Relaxed structures from a DFT study of the asymmetric 51.7° grain boundary (6 -8 5)/(2 0 -1) (Σ25) in CsCl-type NiAl

They can include metastable forms and reference structures, such as a clean host or a free molecule. Learned potentials proposed many of the starting structures, and made any amorphous part.

A form of the boundary (117 Al and 117 Ni atoms), relaxed in r2SCAN:
234
Lattice="8.5913 0 0.0092 -0.9546 10.6726 0.0047 1.6647 -1.6085 30.5177" pbc="T T T"
Ni 0.075 7.237 0.014
Ni 1.881 0.571 0.432
Al 5.189 3.923 0.352
Al 6.286 7.846 0.358
Ni 2.812 4.489 0.733
Ni 3.92 8.402 0.748
Al 8.061 1.137 0.863
Al 0.443 5.022 1.128
Al 1.476 8.952 1.137
Ni 5.667 1.708 1.299
Ni 6.667 5.592 1.315
Ni 7.693 9.495 1.559
Al 3.261 2.254 1.691
Al 4.328 6.153 1.697
Ni 1.977 6.698 2.046
Al 5.263 10.087 2.011
Ni 0.882 2.804 2.094
Ni 3.802 -0.026 2.371
Al -0.415 7.199 2.447
Al 7.127 3.4 2.491
Ni 5.825 7.759 2.728
Ni 4.685 3.96 2.782
Al 1.354 0.558 2.852
Al 3.39 8.382 3.106
Al 2.271 4.47 3.211
Ni 7.512 1.096 3.337
Ni 1.002 8.953 3.519
Al 5.152 1.723 3.704
Al 6.211 5.539 3.873
Al 7.13 9.482 3.953
Ni -0.059 4.922 4.103
Ni 3.805 6.125 4.072
Ni 2.756 2.33 4.217
Ni 4.646 10.108 4.413
Al 1.497 6.711 4.474
Al 0.393 2.646 4.557
Al 3.216 0.05 4.72
Ni 7.61 7.263 4.73
Ni 6.654 3.232 4.985
Al 5.263 7.842 5.041
Ni 0.76 0.389 5.273
Al 4.38 4.028 5.297
Ni 2.945 8.478 5.398
Al 6.942 0.814 5.762
Ni 2.039 4.471 5.85
Al 0.632 8.822 5.889
Ni 4.55 1.761 6.11
Ni 6.905 9.059 6.342
Ni 0.378 6.448 6.53
Al 3.521 6.37 6.498
Al 2.048 1.949 6.672
Al 8.327 4.17 6.706
Al 6.517 6.434 6.916
Al 3.107 10.242 7.098
Ni 4.669 8.324 7.24
Ni 6.026 3.857 7.41
Ni 8.2 1.795 7.498
Ni 1.331 -0.292 7.674
Ni 2.144 8.069 7.719
Al 3.691 3.726 7.999
Al 5.707 1.534 8.201
Al 1.715 5.722 8.284
Al -0.177 8.008 8.292
Al 6.515 10.142 8.315
Ni 3.298 1.33 8.717
Ni 1.352 3.39 8.678
Ni 7.896 5.593 8.793
Ni 6.151 7.796 9.031
Ni 4.228 9.9 9.135
Al 7.53 3.258 9.381
Al 5.554 5.39 9.364
Al 3.736 7.495 9.429
Al 0.868 1.146 9.512
Al 1.809 9.679 9.54
Ni 5.108 3.076 10.004
Ni 3.207 5.116 10.12
Ni 7.045 0.958 10.183
Ni 1.372 7.297 10.155
Ni 8.016 9.488 10.2
Al 2.737 2.802 10.706
Al 0.822 4.922 10.718
Al 4.631 0.757 10.818
Al 7.569 7.089 10.798
Al 5.658 9.253 10.899
Ni 7.045 4.747 11.322
Ni 8.919 2.61 11.389
Ni 5.157 6.856 11.374
Ni 2.24 0.487 11.458
Ni 3.258 9.024 11.459
Al 6.537 2.438 12.042
Al 4.667 4.518 12.015
Al 2.792 6.653 12.036
Al 8.467 0.294 12.104
Al 0.87 8.809 12.076
Ni 2.271 4.31 12.639
Ni 6.073 0.093 12.747
Ni 4.146 2.205 12.708
Ni 0.42 6.452 12.653
Ni 7.095 8.593 12.741
Al 1.766 1.991 13.343
Al 8.473 4.118 13.31
Al 6.609 6.231 13.308
Al 4.698 8.372 13.344
Al 3.695 -0.143 13.359
Ni 4.237 6.023 13.943
Ni 1.312 -0.365 14.009
Ni 7.959 1.794 13.998
Ni 6.089 3.911 13.971
Ni 2.324 8.157 13.952
Al 7.523 -0.571 14.633
Al 5.584 1.577 14.639
Al 3.696 3.694 14.613
Al 1.827 5.807 14.595
Al 8.525 7.931 14.615
Ni 6.143 7.726 15.237
Ni 5.144 -0.796 15.258
Ni 3.191 1.354 15.28
Ni 1.31 3.493 15.254
Ni 8.024 5.587 15.263
Al 0.809 1.149 15.902
Al 7.507 3.274 15.922
Al 5.638 5.387 15.904
Al 3.75 7.504 15.877
Al 1.811 9.651 15.884
Ni 3.245 5.169 16.546
Ni 1.375 7.287 16.519
Ni 8.022 9.446 16.507
Ni 7.01 0.924 16.565
Ni 5.097 3.058 16.574
Al 4.636 0.708 17.172
Al 2.725 2.849 17.208
Al 0.861 4.963 17.207
Al 7.568 7.089 17.173
Al 5.639 9.223 17.158
Ni 2.239 0.488 17.776
Ni 5.188 6.875 17.808
Ni 3.261 8.988 17.77
Ni 8.914 2.629 17.864
Ni 7.063 4.771 17.877
Al 8.464 0.271 18.44
Al 0.867 8.786 18.412
Al 6.542 2.427 18.48
Al 4.666 4.562 18.502
Al 2.797 6.642 18.475
Ni 6.076 0.056 19.057
Ni 4.177 2.224 19.143
Ni 0.415 6.47 19.128
Ni 7.094 8.594 19.058
Ni 2.289 4.334 19.195
Al 3.676 -0.172 19.618
Al 1.765 1.992 19.719
Al 4.703 8.323 19.699
Al 8.512 4.158 19.799
Al 6.597 6.278 19.811
Ni 1.318 -0.407 20.317
Ni 2.289 8.122 20.334
Ni 7.962 1.784 20.362
Ni 6.127 3.964 20.396
Ni 4.226 6.005 20.513
Al 7.525 -0.598 20.976
Al 8.466 7.935 21.005
Al 5.598 1.586 21.087
Al 1.804 5.822 21.135
Al 3.78 3.69 21.152
Ni 5.106 -0.82 21.382
Ni 3.183 1.285 21.485
Ni 1.438 3.487 21.724
Ni 7.982 5.69 21.838
Ni 6.036 7.75 21.8
Al 2.819 -1.061 22.202
Al 9.511 1.072 22.225
Al 7.619 3.358 22.233
Al 3.627 7.547 22.316
Al 5.643 5.354 22.518
Ni 7.19 1.011 22.798
Ni 8.003 9.373 22.843
Ni 1.134 7.286 23.018
Ni 3.308 5.223 23.107
Ni 4.665 0.756 23.277
Al 6.227 -1.161 23.419
Al 2.817 2.646 23.6
Al 1.007 4.911 23.811
Al 7.286 7.132 23.845
Ni 8.956 2.633 23.987
Al 5.813 2.711 24.019
Ni 2.429 0.021 24.175
Ni 4.784 7.319 24.407
Al 8.702 0.258 24.627
Ni 7.295 4.61 24.667
Al 2.392 8.266 24.755
Ni 6.389 0.602 25.118
Al 4.954 5.052 25.22
Ni 8.574 8.692 25.244
Al 4.071 1.238 25.476
Ni 2.68 5.848 25.532
Ni 1.724 1.817 25.787
Al 6.118 9.031 25.797
Al 7.837 2.369 26.042
Al 8.941 6.435 25.959
Ni 4.688 -1.028 26.104
Ni 6.578 6.75 26.3
Ni 5.529 2.955 26.444
Ni 9.393 4.159 26.414
Al 2.204 -0.402 26.563
Al 3.123 3.541 26.644
Al 4.182 7.357 26.813
Ni 8.332 0.128 26.998
Ni 1.822 7.985 27.18
Al 7.063 4.611 27.306
Al 5.944 0.699 27.411
Ni 4.648 5.121 27.735
Al 7.98 8.523 27.664
Ni 3.509 1.321 27.788
Al 2.207 5.68 28.025
Al 9.749 1.881 28.069
Ni 5.532 9.107 28.145
Ni 8.452 6.277 28.423
Al 4.071 -1.007 28.506
Ni 7.357 2.383 28.471
Al 5.006 2.928 28.82
Al 6.073 6.827 28.826
Ni 1.641 -0.414 28.958
Ni 2.667 3.489 29.201
Ni 3.667 7.372 29.218
Al 7.858 0.128 29.38
Al 8.891 4.059 29.388
Al 1.273 7.943 29.654
Ni 5.414 0.678 29.769
Ni 6.522 4.591 29.783
Ni 7.453 8.51 30.085
Al 3.048 1.234 30.159
Al 4.145 5.158 30.165
Al 5.96 -1.609 30.518
Ni 9.259 1.843 30.503

A form of the boundary (118 Al and 118 Ni atoms), relaxed in r2SCAN:
236
Lattice="8.5913 0 0.0023 -0.9546 10.6726 0.0015 -1.203 -1.1613 30.8262" pbc="T T T"
Al 0 0 0
Ni 4.341 7.275 0.036
Al 0.911 3.947 0.323
Ni 6.193 0.537 0.41
Al 1.949 7.838 0.401
Ni 7.125 4.494 0.745
Al 3.807 1.136 0.816
Ni -0.413 8.355 0.823
Al 4.751 5.035 1.051
Ni 1.394 1.689 1.224
Al 5.784 8.943 1.182
Ni 2.362 5.59 1.425
Al 7.586 2.234 1.626
Ni 3.403 9.508 1.571
Al -0.002 6.127 1.802
Al 0.97 10.071 1.97
Ni 5.201 2.834 2.059
Ni 6.199 6.676 2.085
Ni 8.132 -0.067 2.408
Al 2.807 3.373 2.424
Al 3.845 7.243 2.462
Al 5.712 0.528 2.827
Ni 0.442 3.898 2.783
Ni 1.499 7.804 2.804
Ni 3.305 1.1 3.183
Al 7.695 8.268 3.247
Al 6.692 4.513 3.26
Ni 4.237 5.06 3.525
Ni 5.33 8.853 3.531
Al 0.874 1.672 3.638
Al 1.778 5.575 3.944
Al 2.893 9.487 3.909
Ni 7.038 2.194 4.111
Ni 0.498 10.062 4.331
Al 4.682 2.827 4.472
Al 5.739 6.637 4.641
Al 7.583 -0.087 4.765
Ni 3.326 7.216 4.839
Ni 2.3 3.438 4.963
Ni -0.554 6.029 5.017
Ni 5.103 0.542 5.235
Al 1.017 7.808 5.243
Al -0.062 3.749 5.293
Al 2.722 1.157 5.521
Ni 7.121 8.369 5.529
Ni 6.183 4.327 5.756
Al 4.771 8.932 5.837
Ni 0.275 1.489 6.062
Al 3.91 5.123 6.058
Ni 2.452 9.569 6.191
Al 6.467 1.935 6.547
Ni 1.573 5.55 6.614
Al 0.143 9.91 6.69
Ni 4.077 2.858 6.887
Ni 6.41 10.161 7.135
Ni -0.086 7.526 7.309
Al 3.024 7.454 7.273
Al 1.565 3.044 7.449
Al -0.723 5.234 7.5
Al 6.045 7.512 7.699
Al 3.586 0.657 7.883
Ni 4.181 9.4 8.033
Ni 5.561 4.931 8.196
Ni 7.72 2.863 8.315
Ni 0.845 0.797 8.463
Ni 1.66 9.154 8.513
Al 3.217 4.809 8.775
Al 5.221 2.615 8.99
Al 6.983 0.548 9.116
Al 1.238 6.8 9.076
Al -0.662 9.087 9.08
Ni 2.813 2.414 9.505
Ni 0.878 4.463 9.472
Ni 7.42 6.671 9.575
Ni 5.665 8.874 9.821
Ni 4.693 0.304 9.921
Al 7.052 4.34 10.176
Al 5.077 6.469 10.153
Al 3.249 8.57 10.223
Al 2.275 0.086 10.33
Al 0.39 2.22 10.314
Ni 4.628 4.156 10.796
Ni 2.73 6.19 10.909
Ni 0.882 8.374 10.949
Ni -0.107 -0.111 10.995
Ni 6.563 2.042 10.971
Al 2.258 3.878 11.498
Al 0.342 6 11.51
Al 4.147 1.834 11.607
Al 7.08 8.162 11.589
Al 6.12 -0.34 11.691
Ni 6.562 5.82 12.112
Ni -0.151 3.688 12.183
Ni 4.67 7.933 12.166
Ni 2.764 10.102 12.249
Ni 1.757 1.561 12.256
Al 6.055 3.515 12.838
Al 4.189 5.593 12.812
Al 2.303 7.727 12.828
Al -0.615 1.37 12.896
Al 0.376 9.885 12.872
Ni 1.795 5.375 13.432
Ni 5.58 1.178 13.542
Ni 3.667 3.277 13.498
Ni -0.071 7.523 13.451
Ni 6.594 9.672 13.533
Al 1.287 3.059 14.141
Al -0.601 5.185 14.099
Al 6.116 7.301 14.097
Al 4.196 9.454 14.137
Al 3.201 0.932 14.159
Ni 3.746 7.098 14.731
Ni 1.824 9.234 14.747
Ni 0.809 0.714 14.806
Ni 7.484 2.863 14.795
Ni 5.609 4.972 14.781
Al 7.012 0.509 15.427
Al 5.095 2.649 15.447
Al 3.221 4.758 15.413
Al 1.347 6.867 15.379
Al -0.57 9.008 15.4
Ni 0.833 4.545 16.045
Ni -1.042 6.653 16.032
Ni 5.633 8.802 16.021
Ni 4.618 0.283 16.08
Ni 2.696 2.418 16.095
Al 2.246 0.063 16.689
Al 0.326 2.216 16.73
Al 7.043 4.331 16.728
Al 5.155 6.457 16.686
Al 3.241 8.584 16.668
Ni -0.152 -0.155 17.294
Ni 2.775 6.239 17.329
Ni 0.861 8.338 17.285
Ni 6.513 1.993 17.376
Ni 4.647 4.141 17.395
Al 7.057 8.146 17.93
Al 6.066 -0.368 17.955
Al 4.139 1.789 17.999
Al 2.253 3.923 18.015
Al 0.386 6.002 17.988
Ni 3.678 -0.586 18.577
Ni 6.593 5.829 18.643
Ni 4.685 7.955 18.571
Ni 1.772 1.583 18.661
Ni -0.12 3.697 18.715
Al 0.322 9.856 19.136
Al -0.638 1.355 19.237
Al 2.295 7.683 19.219
Al 6.1 3.517 19.316
Al 4.184 5.638 19.328
Ni 6.549 9.628 19.832
Ni 5.56 1.143 19.878
Ni 3.712 3.327 19.918
Ni -0.121 7.474 19.856
Ni 1.814 5.361 20.031
Al 6.052 7.297 20.513
Al 4.166 9.43 20.497
Al 3.193 0.946 20.604
Al 1.365 3.047 20.674
Al -0.61 5.176 20.651
Ni 1.749 9.212 20.906
Ni 0.777 0.642 21.006
Ni -0.978 2.845 21.251
Ni 3.629 7.102 21.322
Ni 5.564 5.053 21.354
Al 7.104 0.429 21.746
Al -0.541 8.968 21.711
Al 5.204 2.716 21.751
Al 1.221 6.901 21.836
Al 3.224 4.707 22.052
Ni 4.782 0.362 22.314
Ni 5.597 8.719 22.364
Ni -1.278 6.653 22.512
Ni 0.881 4.585 22.631
Ni 2.261 0.116 22.794
Al 2.856 8.859 22.944
Al 0.397 2.005 23.128
Al 7.165 4.283 23.327
Al 4.877 6.472 23.378
Ni 6.528 1.99 23.517
Al 3.417 2.062 23.553
Ni 0.031 -0.644 23.692
Ni 2.365 6.658 23.94
Al 6.299 -0.394 24.137
Ni 4.869 3.966 24.212
Al -0.025 7.581 24.28
Ni 3.99 -0.053 24.636
Al 2.531 4.393 24.768
Ni 6.167 8.027 24.765
Al 1.671 0.584 24.99
Ni 0.259 5.19 25.071
Ni -0.679 1.148 25.298
Al 3.72 8.359 25.306
Al 6.504 5.767 25.534
Al 5.424 1.709 25.584
Ni 1.339 8.975 25.591
Ni 6.996 3.487 25.81
Ni 4.141 6.078 25.864
Ni 3.115 2.301 25.987
Al -1.141 9.603 26.062
Al 0.703 2.879 26.186
Al 1.76 6.69 26.355
Ni 5.944 -0.545 26.496
Ni -0.596 7.323 26.716
Al 3.548 0.029 26.918
Al 4.664 3.941 26.882
Al 5.568 7.844 27.189
Ni 1.112 0.663 27.296
Ni 2.205 4.456 27.301
Al -1.253 1.248 27.58
Al -0.25 5.003 27.567
Ni 3.137 8.416 27.643
Ni 4.943 1.712 28.022
Ni 6 5.619 28.043
Al 0.73 8.988 28
Al 2.597 2.273 28.365
Al 3.635 6.144 28.403
Ni -1.69 9.583 28.419
Ni 0.243 2.84 28.742
Ni 1.241 6.682 28.768
Al 5.472 -0.555 28.857
Al 6.444 3.389 29.025
Al -1.144 7.282 29.201
Ni 3.039 0.009 29.256
Ni 4.08 3.926 29.401
Al 0.658 0.574 29.645
Ni 5.048 7.827 29.603
Al 1.691 4.482 29.775
Ni 6.855 1.161 30.004
Al 2.635 8.38 30.01
Ni -0.683 5.022 30.082
Al 4.493 1.678 30.426
Ni 0.249 8.979 30.417
Al 5.531 5.569 30.503
Ni 2.1 2.241 30.791

A form of the boundary (118 Al and 118 Ni atoms), relaxed in r2SCAN:
236
Lattice="8.5913 0 -0.0022 -0.9546 10.6726 0.0016 -1.1864 -1.1615 30.8282" pbc="T T T"
Al 0 0 0
Ni 4.342 7.275 0.036
Al 0.911 3.947 0.322
Ni 6.193 0.538 0.41
Al 1.95 7.839 0.401
Ni 7.125 4.494 0.745
Al 3.807 1.136 0.816
Ni -0.412 8.356 0.824
Al 4.751 5.034 1.052
Ni 1.395 1.689 1.224
Al 5.784 8.943 1.182
Ni 2.362 5.59 1.425
Al 7.587 2.234 1.626
Ni 3.403 9.508 1.571
Al -0.002 6.128 1.801
Al 0.971 10.071 1.97
Ni 5.202 2.833 2.058
Ni 6.198 6.676 2.085
Ni 8.133 -0.067 2.407
Al 2.808 3.373 2.423
Al 3.846 7.243 2.461
Al 5.713 0.528 2.827
Ni 0.443 3.897 2.779
Ni 1.501 7.805 2.804
Ni 3.305 1.102 3.184
Al 7.696 8.268 3.248
Al 6.694 4.513 3.26
Ni 4.237 5.061 3.525
Ni 5.331 8.853 3.531
Al 0.875 1.673 3.638
Al 1.777 5.575 3.945
Al 2.894 9.488 3.91
Ni 7.04 2.193 4.112
Ni 0.499 10.062 4.332
Al 4.684 2.827 4.471
Al 5.74 6.636 4.641
Al 7.584 -0.087 4.766
Ni 3.328 7.216 4.837
Ni 2.302 3.437 4.962
Ni -0.555 6.031 5.025
Ni 5.104 0.542 5.236
Al 1.018 7.808 5.243
Al -0.06 3.751 5.292
Al 2.723 1.157 5.522
Ni 7.122 8.368 5.529
Ni 6.184 4.327 5.756
Al 4.772 8.931 5.837
Ni 0.277 1.491 6.06
Al 3.911 5.123 6.059
Ni 2.453 9.57 6.192
Al 6.47 1.935 6.548
Ni 1.574 5.551 6.615
Al 0.144 9.91 6.69
Ni 4.078 2.857 6.885
Ni 6.412 10.156 7.138
Ni -0.085 7.525 7.31
Al 3.023 7.453 7.272
Al 1.567 3.044 7.449
Al -0.721 5.232 7.501
Al 6.046 7.511 7.699
Al 3.586 0.658 7.885
Ni 4.181 9.399 8.034
Ni 5.562 4.934 8.198
Ni 7.723 2.863 8.315
Ni 0.848 0.797 8.463
Ni 1.66 9.154 8.513
Al 3.219 4.809 8.776
Al 5.222 2.616 8.99
Al 6.985 0.549 9.116
Al 1.239 6.8 9.076
Al -0.661 9.087 9.08
Ni 2.814 2.414 9.505
Ni 0.881 4.463 9.473
Ni 7.42 6.672 9.575
Ni 5.667 8.874 9.821
Ni 4.695 0.304 9.922
Al 7.054 4.34 10.176
Al 5.078 6.47 10.153
Al 3.25 8.571 10.223
Al 2.277 0.086 10.33
Al 0.391 2.219 10.314
Ni 4.629 4.156 10.796
Ni 2.731 6.191 10.91
Ni 0.882 8.374 10.949
Ni -0.106 -0.111 10.995
Ni 6.564 2.042 10.971
Al 2.259 3.878 11.499
Al 0.343 6 11.511
Al 4.148 1.834 11.608
Al 7.081 8.162 11.59
Al 6.121 -0.34 11.692
Ni 6.564 5.819 12.113
Ni -0.15 3.687 12.184
Ni 4.67 7.933 12.166
Ni 1.759 1.561 12.256
Ni 2.765 10.102 12.25
Al 6.056 3.514 12.839
Al 4.19 5.593 12.812
Al 2.303 7.727 12.829
Al -0.614 1.37 12.897
Al 0.377 9.885 12.873
Ni 1.796 5.375 13.433
Ni 5.581 1.177 13.543
Ni 3.668 3.277 13.498
Ni -0.071 7.523 13.452
Ni 6.595 9.671 13.534
Al 1.288 3.059 14.141
Al -0.6 5.184 14.1
Al 6.116 7.3 14.098
Al 4.197 9.453 14.138
Al 3.201 0.932 14.159
Ni 3.747 7.098 14.732
Ni 1.824 9.233 14.748
Ni 0.81 0.714 14.807
Ni 7.484 2.863 14.796
Ni 5.609 4.971 14.782
Al 7.012 0.508 15.427
Al 5.095 2.649 15.448
Al 3.221 4.758 15.414
Al 1.347 6.867 15.38
Al -0.57 9.007 15.401
Ni 0.833 4.544 16.046
Ni -1.042 6.652 16.033
Ni 5.633 8.801 16.021
Ni 4.619 0.282 16.08
Ni 2.696 2.417 16.096
Al 2.246 0.062 16.69
Al 0.326 2.215 16.73
Al 7.043 4.331 16.728
Al 5.155 6.456 16.687
Al 3.241 8.583 16.669
Ni -0.152 -0.156 17.294
Ni 2.775 6.238 17.33
Ni 0.862 8.338 17.285
Ni 6.513 1.992 17.376
Ni 4.647 4.14 17.395
Al 7.056 8.145 17.931
Al 6.066 -0.369 17.955
Al 4.139 1.788 17.999
Al 2.253 3.922 18.016
Al 0.386 6.001 17.989
Ni 3.678 -0.587 18.578
Ni 6.593 5.828 18.644
Ni 4.684 7.954 18.572
Ni 1.772 1.582 18.662
Ni -0.121 3.696 18.715
Al 0.321 9.855 19.136
Al -0.639 1.353 19.238
Al 2.294 7.681 19.22
Al 6.099 3.515 19.317
Al 4.183 5.637 19.329
Ni 6.548 9.626 19.833
Ni 5.56 1.141 19.879
Ni 3.711 3.324 19.918
Ni -0.121 7.473 19.857
Ni 1.813 5.359 20.032
Al 6.051 7.296 20.514
Al 4.165 9.429 20.498
Al 3.193 0.944 20.605
Al 1.364 3.045 20.675
Al -0.611 5.175 20.652
Ni 1.747 9.211 20.906
Ni 0.776 0.641 21.007
Ni -0.978 2.843 21.253
Ni 3.629 7.101 21.323
Ni 5.562 5.053 21.355
Al 7.103 0.428 21.748
Al -0.542 8.966 21.712
Al 5.204 2.715 21.752
Al 1.221 6.899 21.839
Al 3.224 4.706 22.052
Ni 4.783 0.361 22.316
Ni 5.595 8.718 22.365
Ni -1.28 6.652 22.513
Ni 0.88 4.581 22.63
Ni 2.261 0.116 22.794
Al 2.857 8.857 22.943
Al 0.397 2.004 23.13
Al 7.164 4.283 23.327
Al 4.875 6.471 23.379
Ni 6.527 1.99 23.518
Al 3.419 2.062 23.556
Ni 0.03 -0.641 23.69
Ni 2.364 6.658 23.943
Al 6.298 -0.395 24.138
Ni 4.868 3.965 24.213
Al -0.028 7.581 24.28
Ni 3.989 -0.055 24.636
Al 2.532 4.392 24.769
Ni 6.165 8.024 24.768
Al 1.671 0.584 24.991
Ni 0.259 5.188 25.072
Ni -0.68 1.147 25.299
Al 3.719 8.358 25.306
Al 6.503 5.765 25.536
Al 5.424 1.707 25.586
Ni 1.338 8.973 25.592
Ni 6.997 3.484 25.803
Ni 4.14 6.078 25.866
Ni 3.115 2.299 25.991
Al -1.141 9.602 26.062
Al 0.703 2.879 26.187
Al 1.758 6.688 26.357
Ni 5.944 -0.547 26.496
Ni -0.597 7.322 26.716
Al 3.548 0.027 26.918
Al 4.666 3.94 26.883
Al 5.568 7.842 27.19
Ni 1.112 0.662 27.297
Ni 2.205 4.454 27.303
Al -1.254 1.247 27.58
Al -0.252 5.002 27.568
Ni 3.137 8.413 27.644
Ni 4.941 1.71 28.024
Ni 6 5.618 28.049
Al 0.73 8.987 28.001
Al 2.597 2.272 28.367
Al 3.634 6.142 28.405
Ni -1.69 9.582 28.421
Ni 0.244 2.839 28.743
Ni 1.241 6.682 28.77
Al 5.472 -0.556 28.858
Al 6.445 3.387 29.027
Al -1.144 7.281 29.202
Ni 3.039 0.007 29.257
Ni 4.08 3.925 29.403
Al 0.658 0.572 29.646
Ni 5.047 7.826 29.604
Al 1.692 4.481 29.777
Ni 6.855 1.159 30.004
Al 2.636 8.379 30.012
Ni -0.683 5.021 30.083
Al 4.493 1.677 30.427
Ni 0.25 8.977 30.418
Al 5.531 5.568 30.506
Ni 2.101 2.24 30.792
